Relaxed surfaces of CsTaLi2Si4O12 (C2)

Miller indices refer to the conventional cell with roughly a = 5.2 Å, b = 9.1 Å, c = 10.8 Å, beta = 99.1°. A slab's termination, or an adsorbate's site, needn't be the most stable one. Unless it was free, the lattice is the bulk crystal's, which may come from another functional.

A (021) slab (3 Cs, 6 Li, 36 O, 12 Si and 3 Ta atoms), relaxed in r2SCAN with the first 22 atoms held:
60
Lattice="5.2353 0 0 -0.8963 11.5509 0 0 0 28.9377" pbc="T T F"
O 2.656 7.399 12.392
Si 1.71 11.536 12.368
O 1.31 0.914 12.785
O 3.927 0.861 12.806
O 1.671 10.102 13.044
O 0.001 5.403 13.341
Li 3.478 9.048 13.41
Si 0.008 0.603 13.736
O 0.05 8.055 13.92
Cs 2.618 3.576 14.119
O -0.822 10.679 14.351
Si 0.011 6.576 14.491
O -0.001 1.751 14.904
Ta 0.861 9.753 15.057
O 2.543 8.603 15.24
O 3.926 6.288 15.426
O 1.308 6.236 15.45
O 1.684 11.237 15.692
Si 2.609 7.139 15.882
Li 3.478 10.291 16.315
Si -0.011 1.773 16.546
O 0.038 9.187 16.57
O 0.411 10.463 8.719
O 3.08 10.484 8.693
O 4.31 8.046 8.761
O 2.564 3.381 9.182
Si 4.363 9.585 9.182
Cs -0.064 1.956 9.327
Li 0.727 7.141 9.282
Si 1.757 10.263 9.598
O 2.462 6.069 9.805
O 1.727 8.715 10.124
Si 2.512 4.469 10.284
Ta 3.315 7.561 10.722
O 1.732 11.396 10.75
O 4.22 9.394 10.838
O -0.17 6.646 11.007
O 1.179 4.333 11.264
O 3.792 4.386 11.354
Si -0.094 5.189 11.744
Li 0.948 8.433 12.197
O 1.371 2.546 16.91
O 3.969 2.737 16.897
O 5.165 0.318 17.157
O 2.611 7.193 17.454
Li 0.982 11.401 17.53
Si 2.668 2.658 17.936
O 2.664 9.9 17.946
Si 2.645 8.413 18.505
O 2.818 1.137 18.581
Si 0.032 9.013 18.67
O 2.614 3.836 18.944
O -0.008 10.521 19.1
O 4.051 8.125 19.243
Ta 4.405 0.141 19.262
O 1.256 8.17 19.282
Cs 0.017 4.625 19.826
O 0.186 1.437 19.977
Li 1.843 0.467 20.277
O 2.571 11.012 20.62

A (24-1) slab (7 Cs, 14 Li, 84 O, 28 Si and 7 Ta atoms), relaxed in r2SCAN with the first 55 atoms held:
140
Lattice="12.339 0 0 5.3097 11.9511 0 0 0 28.2754" pbc="T T F"
Si 16.375 10.026 11.947
O 1.863 1.647 11.993
O 10.736 7.652 11.99
O 15.017 9.181 11.981
Li 6.422 0.609 12.189
Si 1.724 3.271 12.24
O 3.123 4.016 12.17
O 7.379 5.675 12.205
O 16.154 11.623 12.207
Si 9.56 0.642 12.543
O 13.923 6.68 12.638
O 13.513 11.786 12.699
O 8.527 11.515 12.849
Ta 4.997 3.105 12.87
Cs 10.331 4.536 12.957
O 5.107 9.505 13.07
O 6.677 2.484 13.151
Li 3.417 5.832 13.232
O 12.416 9.29 13.33
Si 11.07 8.429 13.386
O 13.33 3.429 13.703
O 5.272 4.958 13.694
Si 6.63 5.803 13.66
O 9.767 9.375 13.707
O 9.973 1.452 13.918
O 6.409 7.399 13.92
Li 14.326 8.337 13.902
O 11.027 11.744 13.883
Si 9.628 10.999 13.953
Si 5.125 8.369 14.256
O 4.179 2.456 14.351
O 3.769 7.562 14.412
O 11.121 7.291 14.563
Ta 12.901 10.833 14.583
Cs 0.586 0.313 14.671
O 7.701 5.281 14.783
Li 6.011 1.608 14.945
O 14.58 10.211 14.864
O 2.672 5.067 15.043
Si 13.664 4.205 15.099
O 7.867 0.734 15.408
Si 9.224 1.579 15.374
O 12.361 5.151 15.42
O 8.895 11.156 15.416
O 9.003 3.176 15.634
Li 4.581 4.113 15.615
O 13.621 7.52 15.597
O 5.538 9.179 15.631
Si 12.222 6.775 15.667
Si 7.719 4.146 15.97
O 6.363 3.339 16.126
O 12.082 10.184 16.064
O 1.377 3.068 16.276
Ta 3.156 6.609 16.296
Cs 8.49 8.04 16.384
O 2.66 0.704 7.68
O 11.946 10.347 8.102
Cs 12.384 1.337 8.177
Li 2.556 4.768 8.246
O 4.306 5.288 8.442
O 13.012 4.139 8.513
O 5.356 7.879 8.592
O 9.296 10.383 8.56
Si 3.661 0.078 8.675
O 5.187 0.751 8.769
O 8.397 1.623 8.766
Li 13.599 9.499 8.823
Ta 7.134 0.086 9.143
Si 10.728 9.913 9.125
Si 5.163 6.313 9.203
O 15.094 8.564 9.204
O 10.55 8.296 9.426
Si 4.276 8.545 9.588
O 6.668 5.969 9.734
O 13.81 11.08 9.846
Si 12.875 4.847 9.894
Li 5.259 2.288 10.017
O 14.185 5.859 9.987
O 2.968 0.019 10.23
O 11.582 5.886 10.187
Si 8.333 2.228 10.291
O 8.212 3.852 10.416
Si 11.413 7.46 10.511
O 12.851 8.226 10.524
O 4.786 9.802 10.487
O 11.255 10.73 10.452
O 6.957 1.418 10.648
O 4.264 7.121 10.605
Si 6.954 4.811 10.852
Cs 7.763 8.86 10.909
O 5.622 3.972 11.011
Ta 14.497 7.37 11.061
O 12.932 3.85 11.199
O 9.504 1.766 11.335
Li 13.11 10.216 11.459
Si 3.15 0.703 11.661
O 4.497 1.573 11.658
O 10.247 0.971 16.467
Li 13.984 9.413 16.6
O 5.223 0.88 16.723
Li 6.885 0.07 16.841
Si 9.206 11.934 16.819
O 4.941 6.298 16.909
O 15.635 8.49 16.988
O 11.536 7.149 17.127
Si 4.717 9.283 17.071
O 2.623 0.913 17.228
O 3.918 3.266 17.304
O 8.173 4.974 17.277
O 16.924 10.856 17.356
Si 2.41 2.577 17.483
O 14.582 5.855 17.621
Si 10.531 0.075 17.833
O 9.476 10.709 17.915
Ta 5.571 2.431 18.104
O 14.452 11.14 18.131
O 5.547 8.493 18.218
O 7.084 1.046 18.521
Si 5.32 6.855 18.509
O 12.18 9.595 18.478
Si 11.785 7.872 18.589
Cs 11.268 3.954 18.772
O 1.88 2.983 18.899
O 6.473 3.85 18.898
Li 3.153 4.615 18.929
Si 7.681 5.013 18.877
O 6.809 6.409 18.911
Si 10.563 10.004 18.899
O 11.071 0.935 19.004
O 10.24 8.413 19.06
Li 14.614 6.928 19.316
O 4.118 6.424 19.431
Ta 13.001 11.443 19.389
O 4.627 1.817 19.495
O 12.797 7.195 19.536
O 8.838 4.845 19.874
O 11.014 11.039 20.05
Cs 1.149 0.497 20.214
Li 5.331 0.768 20.759
O 13.611 11.838 20.953

A (310) slab (7 Cs, 14 Li, 84 O, 28 Si and 7 Ta atoms), relaxed in r2SCAN with the first 53 atoms held:
140
Lattice="10.7581 0 0 -0.4189 13.8758 0 0 0 28.1185" pbc="T T F"
O 3.277 2.61 11.888
O 7.757 3.379 11.978
O 5.386 7.279 12.121
Ta 4.122 11.603 12.057
Si 1.323 13.418 12.128
Cs 9.502 10.373 12.291
O 2.894 13.402 12.349
Si 6.953 7.325 12.439
O 0.85 3.494 12.593
Li 4.122 8.898 12.57
O 5.351 4.241 12.82
O 7.54 5.846 12.826
O 7.395 12.79 12.834
O 2.89 10.573 12.898
Si 6.922 4.337 13.02
Li 4.122 5.793 13.159
O 5.355 1.407 13.345
Si 1.292 7.482 13.267
O 0.704 5.964 13.449
O 0.488 12.908 13.448
O 2.858 7.556 13.58
Ta 4.122 2.673 13.75
O 7.338 8.325 13.67
Si 1.323 4.489 13.82
O 4.968 12.225 13.814
Cs 9.502 1.443 13.983
O 2.894 4.472 14.042
Si 6.534 12.271 14.132
O 0.431 8.44 14.286
Li 3.704 13.844 14.263
O 7.395 3.861 14.526
O 4.933 9.187 14.512
O 7.122 10.792 14.518
O 2.89 1.643 14.59
Si 6.503 9.283 14.713
Li 3.704 10.739 14.851
O 4.936 6.353 15.037
Si 0.873 12.428 14.96
O 0.488 3.978 15.141
O 0.286 10.91 15.141
O 2.44 12.502 15.273
Ta 3.704 7.619 15.442
O 6.919 13.271 15.363
O 4.968 3.296 15.506
Si 0.905 9.435 15.513
Cs 9.083 6.389 15.676
O 2.475 9.419 15.734
Si 6.534 3.341 15.824
Li 3.704 4.915 15.955
O 0.013 13.386 15.978
O 4.933 0.257 16.205
O 7.122 1.862 16.211
O 6.976 8.807 16.219
O 5.817 1.38 7.214
O 1.69 5.054 8.084
Li 5.117 9.43 8.066
O 3.72 7.029 8.366
O 1.666 12.053 8.367
Cs 10.272 0.252 8.6
O 3.686 3.33 8.575
O 8.623 7.591 8.612
Ta 4.99 1.858 8.67
O 5.456 11.066 8.736
Li 3.821 12.457 8.686
Si 2.306 6.399 8.791
Si 2.431 4.063 9.198
O 1.252 7.511 9.242
O 4.105 0.444 9.331
O 6.013 8.117 9.281
O 8.776 2.741 9.546
Si 7.687 8.31 9.585
O 7.705 9.931 9.742
Si 1.686 11.531 9.823
Si 6.468 10.978 9.943
O 1.458 3.089 10.046
Cs 9.65 5.385 9.999
O 2.826 5.435 10.132
O 5.577 5.405 10.135
Ta 4.777 6.98 10.088
O 1.18 9.982 10.146
O 6.117 2.396 10.173
O 7.382 12.324 10.252
O 3.236 11.541 10.377
Si 1.696 8.512 10.479
Si 7.723 2.405 10.631
O 3.274 8.253 10.771
O 0.823 12.436 10.929
Li 5.068 3.829 10.972
O 7.982 0.892 11.235
O 7.817 7.803 11.17
Li 4.491 0.764 11.422
O 5.634 10.559 11.391
O 5.266 13.248 11.355
Si 6.847 13.347 11.393
Si 1.696 2.54 11.579
O 1.15 1.028 11.736
O 0.884 7.969 11.786
O 2.361 6.489 16.306
Si 6.536 0.379 16.393
Li 3.779 1.999 16.52
Si 1.025 3.582 16.636
O 0.096 9.036 16.85
O 0.351 2.125 16.887
O 2.618 3.537 16.974
O 6.834 4.419 16.977
O 4.596 8.149 17.15
Ta 3.027 12.923 17.224
Si 0.612 0.541 17.299
O 2.292 0.482 17.473
O 0.498 4.848 17.472
Si 6.198 8.21 17.515
O 4.928 11.535 17.641
Li 3.041 9.51 17.715
Si 1.424 6.252 17.861
O 2.165 11.508 17.875
O 6.532 13.718 17.911
O 6.84 6.829 17.951
O 4.69 2.462 18.17
Cs 9.055 11.395 18.198
O -0.023 6.982 18.346
O 2.092 7.974 18.272
Si 6.68 5.213 18.436
Si 0.539 8.526 18.384
O 10.547 0.123 18.537
O 6.316 9.362 18.675
Si 5.456 12.801 18.663
Ta 3.651 3.848 18.77
O 5.074 5.199 18.855
O 2.488 5.556 18.863
O 4.043 13.524 18.92
Li 3.65 7.063 19.024
Si 5.179 10.459 19.04
O 7.706 4.746 19.488
O 0.312 9.634 19.458
O 3.805 9.908 19.517
Li 4.018 1.401 19.588
Li 1.945 10.526 19.675
O 5.941 11.748 19.805
Cs 9.862 3.114 19.876
O 3.067 2.969 20.211
